Relaxed surfaces of CuNbO3 (C2/m)

Miller indices refer to the conventional cell with roughly a = 9.5 Å, b = 8.4 Å, c = 6.8 Å, beta = 90.9°. A slab's termination, or an adsorbate's site, needn't be the most stable one. Unless it was free, the lattice is the bulk crystal's, which may come from another functional.

A (311) slab (16 Cu, 16 Nb and 48 O atoms), relaxed in r2SCAN:
80
Lattice="9.3347 0 0 -0.9912 10.8507 0 0 0 25.2698" pbc="T T F"
O 6.138 6.427 7.061
Cu 4.371 6.841 7.299
O 1.146 9.723 7.301
O 1.159 2.457 7.372
O 2.645 7.293 7.377
Cu 8.712 2.802 7.529
O 6.94 3.132 7.698
O -0.393 7.427 7.993
Nb 1.424 8.334 8.261
O 4.055 3.294 8.368
Nb 7.282 6.778 8.416
Nb 2.289 2.613 8.768
Nb 5.824 3.658 9.01
O 7.461 5.108 9.401
O 3.027 9.239 9.366
Cu -0.172 4.378 9.629
Cu 4.638 8.33 9.557
O 2.573 0.955 9.66
O 6.397 7.724 9.781
O 1.513 3.749 9.943
O 7.721 0.019 10.068
Cu 3.438 6.076 10.131
O 5.114 5.247 10.211
O 1.729 6.775 10.183
O 0.576 9.135 10.236
O 6.164 2.481 10.341
Cu 8.317 10.039 10.252
Nb 2.384 10.42 10.724
O 5.003 0.272 11.173
O 8.341 6.825 11.339
Nb 6.912 0.915 11.4
Nb 6.496 6.103 11.377
Nb 0.742 7.535 11.559
O 8.329 2.064 12.137
O 2.383 8.841 12.086
Cu 3.999 7.972 12.217
O 2.277 0.325 12.329
Cu 0.595 1.122 12.258
O 6.943 4.585 12.374
O 5.55 7.106 12.514
O 2.793 3.744 12.756
O 1.4 6.266 12.896
O 6.067 10.525 12.941
Cu 7.749 9.728 13.012
Cu 4.344 2.879 13.052
O 0.015 8.786 13.133
O 5.961 2.009 13.184
Nb 7.602 3.316 13.711
O 0.003 4.025 13.93
Nb 1.847 4.748 13.893
Nb 1.431 9.936 13.87
O 3.341 10.579 14.096
Nb 5.96 0.431 14.546
O 2.179 8.37 14.929
Cu 0.026 0.812 15.018
O 7.768 1.716 15.034
O 6.615 4.075 15.087
Cu 4.905 4.775 15.139
O 3.23 5.604 15.059
O 0.623 10.832 15.202
O 6.831 7.102 15.327
O 1.946 3.127 15.489
Cu 8.515 6.473 15.641
O 5.771 9.895 15.61
Cu 3.705 2.52 15.713
O 5.316 1.611 15.904
O 0.883 5.743 15.869
Nb 2.519 7.193 16.26
Nb 6.055 8.237 16.502
Nb 1.062 4.073 16.854
O 4.288 7.557 16.901
Nb 6.919 2.516 17.009
O 8.736 3.424 17.276
O 1.404 7.718 17.572
Cu -0.368 8.049 17.741
O 5.698 3.558 17.893
O 7.184 8.393 17.898
O 7.198 1.128 17.969
Cu 3.972 4.009 17.971
O 2.205 4.424 18.209

A (100) slab (12 Cu, 12 Nb and 36 O atoms), relaxed in r2SCAN:
60
Lattice="6.7516 0 0 0 8.5519 0 0 0 31.4212" pbc="T T F"
O 4.113 0 7.471
Cu 5.944 0 7.52
O 1.023 0 7.559
Nb 2.596 0 8.457
O 2.672 1.53 9.603
O 2.672 7.022 9.603
O 5.196 2.707 10.149
O 5.196 5.845 10.149
Nb 3.618 2.437 10.997
Cu 0.046 2.932 10.972
Cu 0.046 5.62 10.972
Nb 3.618 6.115 10.997
O 1.694 2.896 11.799
O 1.694 5.656 11.799
O 3.811 4.276 11.935
O 4.086 1.274 12.3
O 4.086 7.278 12.3
O 6.658 0 12.65
Cu 5.434 4.276 12.862
Nb 1.763 4.276 13.219
Nb 5.049 0 13.461
Cu 1.413 0 13.632
O 0.123 4.276 13.963
O 2.691 2.921 14.412
O 2.691 5.631 14.412
O 3.003 0 14.527
O 5.155 1.461 14.812
O 5.155 7.091 14.812
Cu 0 1.351 15.711
Nb 3.376 1.786 15.711
Nb 3.376 6.766 15.711
Cu 0 7.201 15.711
O 1.596 1.461 16.609
O 1.596 7.091 16.609
O 3.749 0 16.894
O 4.061 2.921 17.009
O 4.061 5.631 17.009
O 6.628 4.276 17.458
Cu 5.338 0 17.789
Nb 1.702 0 17.96
Nb 4.989 4.276 18.203
Cu 1.318 4.276 18.56
O 0.093 0 18.771
O 2.666 1.274 19.121
O 2.666 7.278 19.121
O 2.94 4.276 19.486
O 5.057 2.896 19.622
O 5.057 5.656 19.622
Nb 3.133 2.437 20.425
Cu 6.706 2.932 20.45
Cu 6.706 5.62 20.45
Nb 3.133 6.115 20.425
O 1.556 2.707 21.272
O 1.556 5.845 21.272
O 4.08 1.53 21.818
O 4.08 7.022 21.818
Nb 4.156 0 22.965
Cu 0.808 0 23.901
O 2.639 0 23.95
O 5.728 0 23.862
